Relaxed point defects in Ga2Zn2S5 (P1)

Each is one defect in a periodic cell, named by the atoms that it adds and removes. Nearby atoms may have rearranged, and its site needn't be the most stable one. Unless it was free, the lattice is the bulk crystal's, which may come from another functional.

Ga in place of one S atom (Ga13S29Zn12, charge -3), loosely relaxed in r2SCAN:
54
Lattice="-8.6516 -4.832 0.0003 2.2125 -9.6636 -0.0003 -0.085 0.031 11.8108" pbc="T T T"
S -3.191 -11.556 0.605
S -7.639 -6.723 0.679
S -1.03 -6.687 0.654
Ga 1.139 -6.319 1.13
Ga -5.449 -6.291 1.188
Ga -1.005 -10.789 1.449
S -6.405 -13.058 1.785
S -4.332 -8.176 1.791
S -2.119 -3.483 1.754
Ga -4.271 -12.497 2.292
Ga -1.784 -8.104 2.434
Ga -0.019 -2.931 2.428
S -7.552 -9.706 3.027
S -5.437 -4.792 3.024
Ga 0.693 -9.241 3.456
Ga -5.386 -9.115 3.538
Ga -3.205 -4.358 3.546
Ga -1.569 -10.135 3.822
S -4.329 -11.097 4.191
S -2.177 -6.26 4.187
S 0.068 -1.491 4.192
S -5.449 -7.68 5.311
S 1.079 -7.667 5.314
S -3.277 -2.927 5.344
Ga -3.273 -7.249 5.921
Ga -1.081 -2.478 5.908
Ga -5.483 -12.142 5.972
S -6.572 -4.381 6.388
S -0.047 -4.405 6.405
S -2.234 -9.161 6.519
Zn -6.588 -8.684 7.102
Zn -0.038 -8.638 7.063
Zn -4.474 -3.856 7.126
S -5.438 -10.63 7.716
S -3.343 -5.816 7.72
S -1.189 -1 7.66
Zn -7.611 -5.228 8.297
Zn -1.081 -5.226 8.315
Zn -3.228 -10.042 8.429
S -6.567 -7.245 8.898
S -0.05 -7.236 8.892
S -4.417 -2.422 8.903
Zn -6.52 -11.669 9.594
Zn -4.375 -6.858 9.618
Zn -2.23 -1.995 9.61
S -5.517 -13.614 10.146
S -1.224 -3.943 10.16
S -3.337 -8.746 10.258
Zn -7.726 -8.279 10.684
Zn -1.145 -8.263 10.722
Zn -5.587 -3.426 10.698
S 0.034 -10.15 11.295
S -6.448 -10.116 11.303
S -4.374 -5.316 11.333

Ga in place of one S atom (Ga13S29Zn12, charge +2, atomic moments summing to 0.7 μB), relaxed in r2SCAN:
54
Lattice="-8.6516 -4.832 0.0003 2.2125 -9.6636 -0.0003 -0.085 0.031 11.8108" pbc="T T T"
S -3.225 -11.525 0.674
S -7.613 -6.784 0.709
S -1.083 -6.732 0.735
Ga -0.9 -11.039 1.02
Ga -5.376 -6.266 1.238
Ga 1.089 -6.247 1.199
S -6.468 -13.109 1.82
S -4.317 -8.278 1.805
S -2.153 -3.481 1.813
Ga -4.203 -12.542 2.402
Ga -2.151 -7.754 2.471
Ga -0.047 -2.953 2.482
S -1.098 -9.711 3.064
S -5.466 -4.868 3.095
S 1.057 -4.885 3.095
Ga -5.4 -9.178 3.635
Ga -3.256 -4.344 3.632
Ga 1.038 -9.186 3.676
S -4.32 -11.135 4.224
S -2.163 -6.293 4.247
S -0.009 -1.449 4.225
S -5.51 -7.668 5.307
S 0.999 -7.655 5.325
S -3.362 -2.845 5.324
Ga -5.478 -12.176 5.992
Ga -3.35 -7.324 5.995
Ga -1.19 -2.508 5.953
S -2.287 -9.249 6.399
S -6.619 -4.425 6.416
S -0.117 -4.408 6.406
Zn -6.643 -8.702 7.086
Zn -0.197 -8.664 7.074
Zn -4.507 -3.875 7.115
S -5.5 -10.658 7.71
S -3.378 -5.838 7.737
S -1.224 -0.964 7.675
Zn -3.268 -10.026 8.337
Zn -7.621 -5.3 8.296
Zn -1.137 -5.226 8.312
S -2.291 -12.086 8.937
S -6.617 -7.29 8.916
S -0.053 -7.243 8.896
Zn -2.268 -2.312 9.212
Zn -6.537 -11.618 9.597
Zn -4.448 -6.883 9.612
S -5.519 -13.611 10.175
S -3.411 -8.818 10.255
S -1.281 -3.987 10.251
Zn -1.482 -7.798 10.543
Zn -7.742 -8.361 10.626
Zn -5.519 -3.446 10.795
S -6.465 -10.15 11.368
S -4.35 -5.348 11.358
Ga 1.478 -9.879 11.632

Ga in place of one S atom (Ga13S29Zn12, charge -2, atomic moments summing to 0.6 μB), loosely relaxed in r2SCAN:
54
Lattice="-8.6516 -4.832 0.0003 2.2125 -9.6636 -0.0003 -0.085 0.031 11.8108" pbc="T T T"
S -3.271 -11.592 0.545
S -7.65 -6.712 0.669
S -1.092 -6.748 0.722
Ga 1.082 -6.339 1.18
Ga -5.475 -6.237 1.172
Ga -1.096 -11.091 1.308
S -2.097 -3.548 1.725
S -6.443 -13.085 1.845
S -4.383 -8.159 1.769
Ga -4.291 -12.5 2.306
Ga -0.002 -2.915 2.423
Ga -2.095 -7.876 2.523
S -5.444 -4.783 3.032
S 1.08 -4.873 3.051
Ga -1.313 -9.955 3.405
Ga -5.4 -9.12 3.558
Ga -3.231 -4.299 3.551
Ga 0.952 -9.232 3.676
S -4.271 -11.065 4.162
S -2.199 -6.2 4.227
S 0.136 -1.515 4.234
S -5.448 -7.677 5.32
S -3.277 -2.821 5.289
S 1.131 -7.626 5.374
Ga -1.084 -2.496 5.935
Ga -5.397 -12.113 5.982
Ga -3.279 -7.273 5.956
S -2.187 -9.183 6.415
S -6.544 -4.379 6.384
S -0.064 -4.425 6.43
Zn -6.6 -8.687 7.111
Zn -0.039 -8.641 7.103
Zn -4.432 -3.837 7.083
S -5.425 -10.62 7.726
S -3.33 -5.808 7.713
S -1.174 -1 7.671
Zn -7.593 -5.228 8.295
Zn -3.19 -10.027 8.356
Zn -1.076 -5.247 8.357
S -6.567 -7.252 8.909
S -0.063 -7.265 8.944
S -4.41 -2.416 8.877
Zn -6.521 -11.676 9.603
Zn -4.373 -6.855 9.608
Zn -2.229 -2.001 9.611
S -5.545 -13.635 10.154
S -3.354 -8.766 10.211
S -1.229 -3.945 10.189
Zn -5.6 -3.466 10.622
Zn -7.72 -8.3 10.685
Zn -1.189 -8.302 10.761
S -4.362 -5.31 11.327
S -6.485 -10.157 11.355
S 0.001 -10.188 11.356

Ga in place of one Zn atom (Ga13S30Zn11, charge +1), loosely relaxed in r2SCAN:
54
Lattice="-8.6516 -4.832 0.0003 2.2125 -9.6636 -0.0003 -0.085 0.031 11.8108" pbc="T T T"
S -3.222 -11.547 0.682
S -7.59 -6.704 0.697
S -1.075 -6.729 0.673
Ga -1.044 -11.144 1.185
Ga -5.398 -6.28 1.186
Ga 1.103 -6.278 1.188
S -6.432 -13.096 1.799
S -4.291 -8.269 1.792
S -2.132 -3.443 1.796
Ga -4.257 -12.559 2.417
Ga -2.124 -7.723 2.405
Ga 0.041 -2.895 2.425
S -1.058 -9.695 3.034
S -5.433 -4.864 3.074
S 1.077 -4.864 3.075
Ga -5.381 -9.169 3.62
Ga 1.125 -9.168 3.618
Ga -3.242 -4.345 3.615
S -4.288 -11.12 4.22
S -2.142 -6.289 4.216
S 0.001 -1.457 4.236
S -5.478 -7.674 5.314
S 1.037 -7.68 5.317
S -3.331 -2.841 5.309
Ga -5.449 -12.153 5.996
Ga -3.313 -7.333 5.983
Ga -1.172 -2.503 5.989
S -2.224 -9.241 6.394
S -6.598 -4.406 6.422
S -0.086 -4.398 6.409
Zn -6.618 -8.684 7.123
Zn -0.141 -8.636 7.119
Zn -4.475 -3.873 7.091
S -5.469 -10.647 7.713
S -3.351 -5.826 7.706
S -1.218 -0.983 7.748
Zn -3.24 -10.016 8.333
Zn -1.121 -5.238 8.305
Zn -7.562 -5.21 8.378
S -6.574 -7.25 8.923
S -0.062 -7.223 8.922
S -4.405 -2.423 8.921
Zn -6.513 -11.666 9.611
Zn -4.376 -6.876 9.619
Ga -2.252 -2.031 9.579
S -5.519 -13.599 10.225
S -3.372 -8.807 10.227
S -1.25 -3.915 10.184
Zn -7.7 -8.26 10.695
Zn -1.228 -8.256 10.651
Zn -5.572 -3.484 10.719
S 0.033 -10.183 11.292
S -6.488 -10.128 11.354
S -4.307 -5.326 11.354
